Relaxed structures: F-43m InSb(111)A on P63/mmc MoS2(0001)

4 cells of InSb(111)A on 9 of MoS2(0001), with [1-10] along [11-20]; the film is strained by +3.2% and +3.2% in the plane and −1.8% along its normal. The learned potential PET-MAD placed the film on the substrate, for up to three pairs of terminations. DFT then relaxed up to 6 Å on each side of the interface, with the rest of the substrate held and the rest of the film rigid, and the same atoms of each slab alone.

The strained slab of F-43m InSb(111)A alone (24 In and 24 Sb atoms), relaxed in r2SCAN+rVV10:
48
Lattice="9.5243 0 0 -4.7622 8.2483 0 0 0 34.56" pbc="T T F"
Sb 0.285 2.548 6.659
Sb 5.047 2.838 6.71
In -1.92 4.338 6.66
In 2.478 4.319 6.656
Sb -2.399 7.137 6.658
Sb 2.916 7.103 6.661
In 0.264 8.122 6.66
In 0.274 2.835 9.521
In -2.118 6.973 9.518
In 2.661 6.969 9.522
In 5.037 2.842 9.586
Sb 2.651 1.466 10.443
Sb 7.424 1.463 10.442
Sb 0.272 5.591 10.428
Sb 5.036 5.596 10.443
In 2.652 1.461 13.269
In 7.414 1.461 13.269
In 0.271 5.585 13.269
In 5.033 5.585 13.269
Sb 0.271 0.087 14.141
Sb 5.033 0.087 14.141
Sb -2.111 4.211 14.141
Sb 2.652 4.211 14.141
In 0.271 0.086 16.971
In 5.033 0.086 16.971
In -2.11 4.21 16.971
In 2.652 4.21 16.971
Sb 0.271 2.836 17.843
Sb 5.033 2.836 17.843
Sb -2.11 6.961 17.843
Sb 2.652 6.961 17.843
In 0.271 2.836 20.673
In 5.033 2.836 20.673
In -2.11 6.96 20.673
In 2.652 6.96 20.673
Sb 2.652 1.462 21.544
Sb 7.414 1.462 21.544
Sb 0.271 5.586 21.544
Sb 5.033 5.586 21.544
In 2.759 1.51 24.397
In 7.311 1.51 24.398
In 5.034 5.455 24.399
In 0.271 5.577 24.409
Sb 0.274 0.077 24.963
Sb 2.636 4.208 25.348
Sb 5.034 0.058 25.354
Sb -2.092 4.21 25.351
In 0.27 0.08 27.884

The interface (24 In, 36 Mo, 72 S and 24 Sb atoms), relaxed in r2SCAN+rVV10:
156
Lattice="9.5243 0 0 -4.7622 8.2483 0 0 0 60.48" pbc="T T F"
S 1.586 0.918 7.794
S 4.761 0.918 7.794
S 7.936 0.918 7.794
S -0.001 3.667 7.794
S 3.174 3.667 7.794
S 6.348 3.667 7.794
S -1.589 6.417 7.794
S 1.586 6.417 7.794
S 4.761 6.417 7.794
Mo -0.002 1.833 9.349
Mo 3.173 1.833 9.349
Mo 6.347 1.833 9.349
Mo -1.59 4.583 9.349
Mo 1.585 4.583 9.349
Mo 4.76 4.583 9.349
Mo -3.177 7.332 9.349
Mo -0.002 7.332 9.349
Mo 3.173 7.332 9.349
S 1.585 0.918 10.905
S 4.76 0.918 10.905
S 7.935 0.918 10.905
S -0.002 3.668 10.905
S 3.173 3.668 10.905
S 6.348 3.668 10.905
S -1.589 6.417 10.905
S 1.585 6.417 10.905
S 4.76 6.417 10.905
S 0 1.833 13.955
S 3.175 1.833 13.955
S 6.349 1.833 13.955
S -1.587 4.582 13.955
S 1.587 4.582 13.955
S 4.762 4.582 13.955
S -3.175 7.332 13.955
S 0 7.332 13.955
S 3.175 7.332 13.955
Mo 1.587 0.916 15.511
Mo 4.762 0.916 15.511
Mo 7.937 0.916 15.511
Mo 0 3.666 15.511
Mo 3.175 3.666 15.511
Mo 6.349 3.666 15.511
Mo -1.587 6.415 15.511
Mo 1.587 6.415 15.511
Mo 4.762 6.415 15.511
S 0 1.833 17.066
S 3.175 1.833 17.066
S 6.349 1.833 17.066
S -1.587 4.582 17.066
S 1.587 4.582 17.066
S 4.762 4.582 17.066
S -3.175 7.332 17.066
S 0 7.332 17.066
S 3.175 7.332 17.066
S 1.587 0.916 20.156
S 4.762 0.916 20.156
S 7.937 0.916 20.156
S 0 3.666 20.156
S 3.175 3.666 20.156
S 6.349 3.666 20.156
S -1.587 6.415 20.156
S 1.587 6.415 20.156
S 4.762 6.415 20.156
Mo 0 1.833 21.712
Mo 3.175 1.833 21.712
Mo 6.349 1.833 21.712
Mo -1.587 4.582 21.712
Mo 1.587 4.582 21.712
Mo 4.762 4.582 21.712
Mo -3.175 7.332 21.712
Mo 0 7.332 21.712
Mo 3.175 7.332 21.712
S 1.587 0.916 23.267
S 4.762 0.916 23.267
S 7.937 0.916 23.267
S 0 3.666 23.267
S 3.175 3.666 23.267
S 6.349 3.666 23.267
S -1.587 6.415 23.267
S 1.587 6.415 23.267
S 4.762 6.415 23.267
S -0.006 1.843 26.295
S 3.177 1.839 26.289
S 6.358 1.84 26.294
S -1.585 4.582 26.31
S 1.584 4.585 26.315
S 4.766 4.583 26.312
S -3.179 7.319 26.296
S 0.007 7.328 26.3
S 3.176 7.324 26.312
Mo 1.577 0.907 27.829
Mo 4.771 0.916 27.841
Mo 7.943 0.917 27.852
Mo 0 3.665 27.873
Mo 3.175 3.673 27.86
Mo 6.353 3.666 27.867
Mo -1.586 6.424 27.851
Mo 1.588 6.416 27.869
Mo 4.766 6.413 27.868
S 0.006 1.823 29.415
S 3.157 1.825 29.366
S 6.359 1.827 29.401
S -1.586 4.595 29.419
S 1.59 4.582 29.433
S 4.761 4.58 29.432
S -3.172 7.341 29.42
S 0 7.341 29.414
S 3.179 7.334 29.425
Sb 4.447 1.462 32.018
In -1.518 2.933 32.225
In -2.28 8.073 33.266
In 3.027 3.342 33.499
Sb -1.248 5.557 33.987
Sb 3.945 5.887 33.997
In 1.309 6.786 33.965
Sb 0.71 1.859 34.103
Sb 6.26 1.346 34.182
In 3.326 5.761 36.828
In 0.909 1.643 36.922
In 5.658 1.651 36.937
In -1.456 5.756 36.85
Sb 3.305 0.264 37.768
Sb 8.068 0.264 37.768
Sb 0.924 4.388 37.768
Sb 5.686 4.388 37.768
In 3.306 0.263 40.598
In 8.068 0.263 40.598
In 0.925 4.388 40.598
In 5.687 4.388 40.598
Sb -1.457 3.014 41.47
Sb 3.305 3.014 41.47
Sb -3.838 7.138 41.47
Sb 0.924 7.138 41.47
In -1.456 3.013 44.3
In 3.306 3.013 44.3
In -3.837 7.137 44.3
In 0.925 7.137 44.3
Sb 0.924 1.639 45.172
Sb 5.686 1.639 45.172
Sb -1.457 5.763 45.172
Sb 3.305 5.763 45.172
In 0.925 1.638 48.002
In 5.687 1.638 48.002
In -1.456 5.762 48.002
In 3.306 5.762 48.002
Sb 8.068 0.263 48.81
Sb 3.309 0.286 48.878
Sb 0.944 4.375 48.878
Sb 5.668 4.373 48.878
In 8.075 0.257 51.635
In 0.361 4.711 51.624
In 6.273 4.714 51.619
In -1.45 7.845 51.62
Sb -1.451 2.933 52.851
Sb -3.893 7.165 52.855
Sb 0.994 7.169 52.855

The strained slab of F-43m InSb(111)A alone (24 In and 24 Sb atoms), relaxed in r2SCAN+rVV10:
48
Lattice="9.5243 0 0 -4.7622 8.2483 0 0 0 34.56" pbc="T T F"
Sb 4.485 1.523 6.711
In -1.315 2.973 7.151
In -2.054 8.144 8.242
In 3.174 3.321 8.44
Sb 6.24 1.426 8.975
Sb -1.133 5.591 8.993
Sb 4.039 5.886 9.022
In 1.418 6.826 8.973
Sb 0.856 1.845 9.101
In 5.693 1.674 11.821
In -1.411 5.785 11.837
In 3.37 5.774 11.829
In 0.964 1.66 11.907
Sb 3.351 0.285 12.732
Sb 8.113 0.285 12.732
Sb 0.97 4.409 12.732
Sb 5.732 4.409 12.732
In 3.351 0.284 15.562
In 8.114 0.284 15.562
In 0.97 4.409 15.562
In 5.732 4.409 15.562
Sb -1.411 3.034 16.434
Sb 3.351 3.034 16.434
Sb -3.792 7.159 16.434
Sb 0.97 7.159 16.434
In -1.411 3.034 19.264
In 3.351 3.034 19.264
In -3.792 7.158 19.264
In 0.97 7.158 19.264
Sb 0.97 1.66 20.136
Sb 5.732 1.66 20.136
Sb -1.411 5.784 20.136
Sb 3.351 5.784 20.136
In 0.97 1.659 22.966
In 5.732 1.659 22.966
In -1.411 5.783 22.966
In 3.351 5.783 22.966
Sb 3.354 0.307 23.842
Sb 8.113 0.283 23.774
Sb 0.989 4.396 23.842
Sb 5.713 4.394 23.843
In 8.12 0.278 26.599
In 0.407 4.731 26.588
In 6.319 4.735 26.583
In -1.404 7.866 26.584
Sb -1.405 2.954 27.816
Sb -3.848 7.186 27.819
Sb 1.04 7.19 27.819
